Relaxed structures: Im-3m Na(110) on P4132 Mo3Al2C(100)

11 cells of Na(110) on 3 of Mo3Al2C(100), with [1-13] along [010]; the film is strained by +4.7% and −1.3% in the plane and −0.5% along its normal. The learned potential PET-MAD placed the film on the substrate, for up to three pairs of terminations. DFT then relaxed up to 6 Å on each side of the interface, with the rest of the substrate held and the rest of the film rigid, and the same atoms of each slab alone.

The interface (Al42C21Mo63Na44), relaxed in r2SCAN+rVV10:
170
Lattice="6.8465 0 0 0 20.5394 0 0 0 35.84" pbc="T T F"
Al 5.692 1.255 6.999
Mo 3.247 2.55 7.035
Al 5.692 8.102 6.999
Mo 3.247 9.397 7.035
Al 5.692 14.948 6.999
Mo 3.247 16.243 7.035
C 4.316 4.152 7.335
C 4.316 10.998 7.335
C 4.316 17.845 7.335
Al 0.597 3.223 7.593
Al 0.597 10.07 7.593
Al 0.597 16.916 7.593
Mo 1.369 0.498 7.721
Mo 1.369 7.345 7.721
Mo 1.369 14.191 7.721
Mo 5.711 5.453 7.951
Mo 5.711 12.3 7.951
Mo 5.711 19.146 7.951
Mo 2.709 4.857 8.54
Mo 2.709 11.704 8.54
Mo 2.709 18.55 8.54
Al 3.886 0.49 8.65
Al 3.886 7.337 8.65
Al 3.886 14.183 8.65
C 0.84 5.828 8.88
C 0.84 12.675 8.88
C 0.84 19.521 8.88
Mo 4.859 3.079 9.185
Mo 4.859 9.926 9.185
Mo 4.859 16.773 9.185
Al 2.159 2.248 9.502
Al 2.159 9.094 9.502
Al 2.159 15.941 9.502
Mo 6.521 0.754 9.663
Mo 6.521 7.6 9.663
Mo 6.521 14.447 9.663
Mo 0.316 4.384 10.247
Mo 0.316 11.23 10.247
Mo 0.316 18.077 10.247
Al 4.653 5.633 10.388
Al 4.653 12.48 10.388
Al 4.653 19.326 10.388
C 6.094 2.552 10.757
Mo 2.025 6.55 10.777
C 6.094 9.398 10.757
Mo 2.025 13.397 10.777
C 6.094 16.245 10.757
Mo 2.025 20.243 10.777
Al 2.97 3.92 11.182
Al 2.97 10.767 11.182
Al 2.97 17.613 11.182
Mo 4.305 1.396 11.351
Mo 4.305 8.243 11.351
Mo 4.305 15.089 11.351
Mo 0.875 2.062 11.964
Mo 0.875 8.909 11.964
Mo 0.875 15.755 11.964
Al 6.389 6.389 12.082
Al 6.389 13.236 12.082
Al 6.389 20.082 12.082
C 2.567 0.856 12.48
Mo 5.467 3.755 12.48
C 2.567 7.702 12.48
Mo 5.467 10.602 12.48
C 2.567 14.549 12.48
Mo 5.467 17.448 12.48
Al 1.243 4.685 12.886
Al 1.246 11.53 12.889
Al 1.245 18.378 12.881
Mo 3.757 5.994 13.035
Mo 3.768 12.847 13.046
Mo 3.759 19.685 13.017
Mo 3.096 2.597 13.667
Mo 3.116 9.438 13.683
Mo 3.117 16.265 13.681
Al 5.621 1.247 13.811
Al 5.636 8.088 13.824
Al 5.648 14.93 13.828
Mo 1.404 0.314 14.197
C 4.285 4.326 14.223
Mo 1.423 7.16 14.22
C 4.301 11.191 14.246
Mo 1.437 14.018 14.239
C 4.292 17.991 14.197
Al 0.483 2.925 14.58
Al 0.506 9.767 14.597
Al 0.513 16.62 14.587
Mo 6.065 5.463 14.741
Mo 6.02 19.175 14.723
Mo 6.117 12.295 14.752
Mo 2.552 18.498 15.349
Mo 2.502 4.785 15.367
Mo 2.489 11.627 15.353
Al 3.9 0.487 15.471
Al 3.94 7.309 15.505
Al 3.961 14.162 15.515
Mo 4.751 3.113 15.908
Mo 4.794 9.977 15.911
Mo 4.796 16.824 15.928
C 0.776 19.675 15.947
C 0.788 5.973 16.006
C 0.818 12.842 16.035
Al 2.133 2.216 16.362
Al 2.176 9.053 16.371
Al 2.19 15.924 16.361
Mo 6.591 0.95 16.483
Mo 6.622 7.793 16.518
Mo 6.663 14.676 16.523
Mo 0.262 17.78 16.933
Mo 0.192 4.042 16.959
Mo 0.245 10.903 16.993
Mo 2.194 6.598 17.329
Mo 2.254 13.484 17.338
Al 4.805 19.44 17.308
Mo 2.151 20.295 17.301
Al 4.821 5.693 17.384
Al 4.912 12.623 17.427
C 5.873 2.547 17.75
C 5.924 9.412 17.753
C 5.995 16.293 17.755
Mo 4.154 1.503 17.936
Mo 4.213 8.351 17.956
Al 2.902 10.89 18.014
Mo 4.237 15.3 17.966
Al 2.795 4.01 18.081
Al 2.863 17.74 18.064
Na 0.835 1.797 19.354
Na 1.034 8.778 19.372
Na 1.074 15.628 19.398
Na 0.271 5.585 19.799
Na 5.707 17.867 19.828
Na 5.143 10.384 20.061
Na 1.021 12.397 20.069
Na 4.762 3.119 20.363
Na 3.649 6.424 20.38
Na 2.947 19.884 20.362
Na 4.371 13.645 20.462
Na 3.699 16.843 22.622
Na 2.609 9.579 22.655
Na 5.872 7.87 22.849
Na 1.505 2.232 22.884
Na 4.743 0.427 23.033
Na 0.07 15.168 22.95
Na 0.726 18.875 23.025
Na 1.938 5.815 23.203
Na 6.345 11.537 23.192
Na 5.246 4.294 23.315
Na 3.071 13.152 23.327
Na 6.384 1.198 25.998
Na 3.272 3.065 25.998
Na 0.16 4.933 25.998
Na 3.894 6.8 25.998
Na 0.782 8.667 25.998
Na 4.516 10.534 25.998
Na 1.404 12.401 25.998
Na 5.139 14.269 25.998
Na 2.027 16.136 25.998
Na 5.761 18.003 25.998
Na 2.649 19.87 25.998
Na 4.517 0.269 28.94
Na 1.405 2.136 28.94
Na 5.139 4.003 28.94
Na 2.027 5.87 28.94
Na 5.761 7.737 28.94
Na 2.649 9.605 28.94
Na 6.384 11.472 28.94
Na 3.272 13.339 28.94
Na 0.16 15.206 28.94
Na 3.894 17.073 28.94
Na 0.782 18.941 28.94

The strained slab of Im-3m Na(110) alone (Na44), relaxed in r2SCAN+rVV10:
44
Lattice="6.8465 0 0 0 20.5394 0 0 0 22.4" pbc="T T F"
Na 6.439 1.208 6.816
Na 3.32 3.059 6.812
Na 0.21 4.932 6.819
Na 3.94 6.796 6.806
Na 0.827 8.672 6.821
Na 4.563 10.537 6.815
Na 1.455 12.399 6.828
Na 5.192 14.269 6.821
Na 2.073 16.129 6.819
Na 5.817 18.008 6.817
Na 2.703 19.86 6.818
Na 4.575 0.266 9.707
Na 1.454 2.129 9.709
Na 5.188 3.994 9.704
Na 2.081 5.862 9.706
Na 5.808 7.721 9.705
Na 2.704 9.589 9.709
Na 6.43 11.456 9.714
Na 3.331 13.32 9.711
Na 0.211 15.195 9.717
Na 3.945 17.068 9.705
Na 0.839 18.939 9.711
Na 6.433 1.193 12.653
Na 3.321 3.06 12.653
Na 0.209 4.927 12.653
Na 3.943 6.794 12.653
Na 0.831 8.662 12.653
Na 4.566 10.529 12.653
Na 1.454 12.396 12.653
Na 5.188 14.263 12.653
Na 2.076 16.13 12.653
Na 5.81 17.998 12.653
Na 2.698 19.865 12.653
Na 4.566 0.263 15.594
Na 1.454 2.13 15.594
Na 5.188 3.998 15.594
Na 2.076 5.865 15.594
Na 5.811 7.732 15.594
Na 2.699 9.599 15.594
Na 6.433 11.466 15.594
Na 3.321 13.334 15.594
Na 0.209 15.201 15.594
Na 3.943 17.068 15.594
Na 0.831 18.935 15.594

The interface (Al42C21Mo63Na44), relaxed in r2SCAN+rVV10:
170
Lattice="6.8465 0 0 0 20.5394 0 0 0 35.84" pbc="T T F"
Al 2.289 1.861 6.947
Al 2.289 8.708 6.947
Al 2.289 15.554 6.947
Mo 6.739 0.859 7.289
Mo 6.739 7.706 7.289
Mo 6.739 14.552 7.289
Al 4.651 5.839 7.637
Al 4.651 12.685 7.637
Al 4.651 19.532 7.637
Mo 0.247 4.286 7.783
Mo 0.247 11.133 7.783
Mo 0.247 17.979 7.783
C 5.948 2.663 8.049
C 5.948 9.51 8.049
C 5.948 16.356 8.049
Al 2.976 3.885 8.437
Mo 1.985 6.47 8.43
Al 2.976 10.732 8.437
Mo 1.985 13.317 8.43
Al 2.976 17.578 8.437
Mo 1.985 20.163 8.43
Mo 4.394 1.456 8.758
Mo 4.394 8.302 8.758
Mo 4.394 15.149 8.758
Mo 0.742 2.014 9.428
Mo 0.742 8.86 9.428
Mo 0.742 15.707 9.428
Al 6.348 6.327 9.527
Al 6.348 13.174 9.527
Al 6.348 20.02 9.527
C 2.567 0.933 9.871
Mo 5.465 3.733 9.907
C 2.567 7.78 9.871
Mo 5.465 10.579 9.907
C 2.567 14.626 9.871
Mo 5.465 17.426 9.907
Al 1.282 4.637 10.299
Al 1.282 11.483 10.299
Al 1.282 18.33 10.299
Mo 3.78 6.05 10.464
Mo 3.78 12.896 10.464
Mo 3.78 19.743 10.464
Mo 3.1 2.554 11.079
Mo 3.1 9.4 11.079
Mo 3.1 16.247 11.079
Al 5.604 1.244 11.231
Al 5.604 8.091 11.231
Al 5.604 14.937 11.231
Mo 1.384 0.321 11.611
C 4.258 4.28 11.588
Mo 1.384 7.167 11.611
C 4.258 11.127 11.588
Mo 1.384 14.014 11.611
C 4.258 17.973 11.588
Al 0.454 2.965 12.024
Al 0.454 9.811 12.024
Al 0.454 16.658 12.024
Mo 5.954 5.47 12.169
Mo 5.954 12.317 12.169
Mo 5.954 19.163 12.169
Mo 2.567 4.803 12.788
Mo 2.567 11.649 12.788
Mo 2.567 18.496 12.788
Al 3.881 0.457 12.913
Al 3.881 7.304 12.913
Al 3.881 14.15 12.913
C 0.888 5.997 13.314
C 0.878 12.856 13.317
C 0.84 19.673 13.303
Mo 4.809 3.139 13.374
Mo 4.777 9.974 13.377
Mo 4.803 16.815 13.375
Al 2.194 2.19 13.73
Al 2.17 9.03 13.718
Al 2.184 15.877 13.723
Mo 6.514 0.85 13.867
Mo 6.53 7.652 13.878
Mo 6.526 14.545 13.867
Mo 0.364 4.316 14.54
Mo 0.332 11.144 14.485
Mo 0.341 17.955 14.482
Al 4.649 5.642 14.674
Al 4.631 12.479 14.668
Al 4.659 19.309 14.652
C 6.049 2.569 15.036
C 6.028 9.378 14.98
Mo 1.993 20.246 14.99
Mo 2.013 6.57 15.065
Mo 1.97 13.405 15.076
C 6.035 16.182 15.063
Al 2.863 10.795 15.437
Al 2.894 17.646 15.428
Mo 4.31 1.359 15.542
Al 2.907 3.937 15.482
Mo 4.224 8.302 15.488
Mo 4.195 15.091 15.557
Mo 0.899 2.094 16.248
Mo 0.848 8.934 16.245
Mo 0.967 15.767 16.246
Al 6.386 6.269 16.397
Al 6.34 13.207 16.394
Al 6.368 20.062 16.375
Mo 5.305 3.724 16.613
Mo 5.399 10.614 16.574
Mo 5.422 17.461 16.576
C 2.618 0.832 16.656
C 2.56 7.863 16.73
C 2.693 14.598 16.856
Mo 3.665 6.156 17.32
Al 1.159 11.419 17.318
Mo 3.623 12.667 17.302
Al 1.166 18.236 17.324
Mo 3.687 19.576 17.276
Al 1.315 4.519 17.464
Mo 3.219 9.587 17.828
Mo 3.228 16.542 17.818
C 3.573 4.254 17.85
Mo 3.281 2.273 17.961
Al 5.604 8.143 17.975
Al 5.661 15.088 17.996
Mo 1.38 0.243 18.127
Al 5.767 1.41 18.114
Mo 1.354 13.946 18.145
Mo 1.301 7.101 18.159
C 4.391 11.113 18.352
C 4.356 18.034 18.379
Na 5.737 5.05 19.544
Na 5.972 19.311 19.725
Na 0.368 9.708 19.844
Na 5.907 12.58 19.757
Na 0.41 16.368 20.074
Na 2.593 4.908 20.192
Na 2.768 18.824 20.235
Na 0.818 2.298 20.315
Na 2.839 11.74 20.26
Na 3.73 8.038 20.501
Na 3.604 15.165 20.527
Na 4.176 1.578 21.152
Na 0.117 7.141 22.158
Na 1 20.476 22.931
Na 5.739 10.928 23.095
Na 1.852 13.195 23.061
Na 4.791 18.429 23.169
Na 0.094 3.75 23.259
Na 3.591 5.676 23.304
Na 2.526 9.505 23.281
Na 5.323 14.697 23.276
Na 1.566 16.87 23.287
Na 5.862 0.903 26.072
Na 2.128 2.77 26.072
Na 5.24 4.638 26.072
Na 1.505 6.505 26.072
Na 4.617 8.372 26.072
Na 0.883 10.239 26.072
Na 3.995 12.106 26.072
Na 0.26 13.974 26.072
Na 3.373 15.841 26.072
Na 6.485 17.708 26.072
Na 2.75 19.575 26.072
Na 3.995 1.833 29.014
Na 0.261 3.7 29.014
Na 3.373 5.567 29.014
Na 6.485 7.434 29.014
Na 2.75 9.302 29.014
Na 5.862 11.169 29.014
Na 2.128 13.036 29.014
Na 5.24 14.903 29.014
Na 1.506 16.77 29.014
Na 4.618 18.638 29.014
Na 0.883 20.505 29.014

The interface (Al42C21Mo63Na44), relaxed in r2SCAN+rVV10:
170
Lattice="6.8465 0 0 0 20.5394 0 0 0 35.84" pbc="T T F"
C 4.33 4.23 6.893
C 4.33 11.076 6.893
C 4.33 17.923 6.893
Mo 1.5 0.388 7.103
Al 0.253 2.833 7.08
Mo 1.5 7.235 7.103
Al 0.253 9.68 7.08
Mo 1.5 14.081 7.103
Al 0.253 16.526 7.08
Mo 5.888 5.295 7.354
Mo 5.888 12.141 7.354
Mo 5.888 18.988 7.354
Al 4.029 0.559 7.916
Mo 2.732 4.867 7.854
Al 4.029 7.405 7.916
Mo 2.732 11.713 7.854
Al 4.029 14.252 7.916
Mo 2.732 18.56 7.854
C 0.856 5.922 8.383
C 0.856 12.769 8.383
C 0.856 19.615 8.383
Mo 4.791 3.133 8.653
Mo 4.791 9.979 8.653
Mo 4.791 16.826 8.653
Al 2.182 2.234 8.793
Al 2.182 9.081 8.793
Al 2.182 15.927 8.793
Mo 6.521 0.841 8.96
Mo 6.521 7.688 8.96
Mo 6.521 14.534 8.96
Mo 0.34 4.337 9.604
Mo 0.34 11.183 9.604
Mo 0.34 18.03 9.604
Al 4.65 5.667 9.747
Al 4.65 12.513 9.747
Al 4.65 19.36 9.747
Mo 2.036 6.544 10.133
Mo 2.036 13.391 10.133
Mo 2.036 20.237 10.133
C 6.063 2.545 10.182
C 6.063 9.392 10.182
C 6.063 16.238 10.182
Al 2.956 3.916 10.536
Al 2.956 10.763 10.536
Al 2.956 17.609 10.536
Mo 4.283 1.361 10.724
Mo 4.283 8.207 10.724
Mo 4.283 15.054 10.724
Mo 0.88 2.046 11.329
Mo 0.88 8.893 11.329
Mo 0.88 15.739 11.329
Al 6.393 6.389 11.456
Al 6.393 13.235 11.456
Al 6.393 20.082 11.456
Mo 5.467 3.761 11.837
Mo 5.467 10.608 11.837
Mo 5.467 17.454 11.837
C 2.566 0.843 11.857
C 2.566 7.689 11.857
C 2.566 14.536 11.857
Al 1.254 4.678 12.242
Al 1.254 11.524 12.242
Al 1.254 18.371 12.242
Mo 3.755 5.991 12.367
Mo 3.755 12.837 12.367
Mo 3.755 19.684 12.367
Mo 3.111 2.607 13.025
Mo 3.107 9.451 13.026
Mo 3.108 16.3 13.021
Al 5.621 1.262 13.162
Al 5.616 8.111 13.158
Al 5.617 14.958 13.157
Mo 1.432 0.333 13.624
C 4.31 4.29 13.607
Mo 1.423 7.179 13.622
C 4.305 11.131 13.607
Mo 1.421 14.021 13.614
C 4.306 17.988 13.606
Al 0.474 2.97 13.935
Al 0.47 9.818 13.937
Al 0.469 16.663 13.932
Mo 6.023 5.491 14.106
Mo 6.015 12.334 14.107
Mo 6.031 19.181 14.107
Mo 2.539 4.792 14.74
Mo 2.536 11.631 14.743
Mo 2.526 18.474 14.733
Al 3.941 0.46 14.876
Al 3.939 7.313 14.878
Al 3.936 14.146 14.865
Mo 4.779 3.131 15.386
C 0.763 6.008 15.373
Mo 4.768 9.982 15.387
C 0.765 12.848 15.362
Mo 4.781 16.825 15.369
C 0.775 19.697 15.372
Al 2.216 2.229 15.627
Al 2.213 9.081 15.637
Al 2.215 15.916 15.617
Mo 6.562 1.016 15.815
Mo 6.546 7.882 15.799
Mo 6.547 14.704 15.801
Mo 0.263 4.139 16.4
Mo 0.251 10.998 16.409
Mo 0.27 17.831 16.41
Al 4.684 5.628 16.708
Al 4.694 12.483 16.716
Al 4.715 19.339 16.708
Mo 2.125 6.653 16.766
Mo 2.118 13.497 16.763
Mo 2.134 20.325 16.785
C 5.947 2.591 17.193
C 5.906 9.442 17.183
C 5.918 16.273 17.165
Mo 4.237 1.501 17.409
Mo 4.221 8.302 17.442
Mo 4.228 15.14 17.385
Al 2.719 3.925 17.518
Al 2.703 10.786 17.527
Al 2.739 17.618 17.48
Mo 0.903 1.746 17.934
Mo 0.852 8.628 17.929
Mo 0.869 15.483 17.936
Al 6.743 6.221 18.2
Al 6.755 13.086 18.272
Al 6.779 19.849 18.276
Na 5.453 10.664 19.433
Na 5.229 17.281 19.417
Na 5.694 3.713 19.51
Na 3.467 20.114 19.789
Na 2.6 6.256 19.907
Na 2.867 13.451 19.859
Na 1.491 17.62 20.327
Na 2.747 2.65 20.453
Na 2.341 9.725 20.514
Na 5.739 7.665 20.641
Na 6.673 0.659 20.939
Na 6.363 14.393 21.184
Na 0.153 10.979 23.005
Na 5.562 18.263 22.992
Na 4.455 5.224 23.093
Na 1.072 3.477 23.199
Na 3.487 12.525 23.192
Na 2.51 16.071 23.152
Na 0.949 7.219 23.259
Na 2.016 19.954 23.277
Na 4.767 1.584 23.367
Na 4.042 8.98 23.385
Na 0.137 0.595 26.137
Na 3.249 2.462 26.137
Na 6.361 4.329 26.137
Na 2.627 6.196 26.137
Na 5.739 8.063 26.137
Na 2.004 9.931 26.137
Na 5.116 11.798 26.137
Na 1.382 13.665 26.137
Na 4.494 15.532 26.137
Na 0.759 17.399 26.137
Na 3.871 19.267 26.137
Na 5.116 1.524 29.079
Na 1.382 3.391 29.079
Na 4.494 5.258 29.079
Na 0.76 7.126 29.079
Na 3.872 8.993 29.079
Na 0.137 10.86 29.079
Na 3.249 12.727 29.079
Na 6.361 14.595 29.079
Na 2.627 16.462 29.079
Na 5.739 18.329 29.079
Na 2.004 20.196 29.079
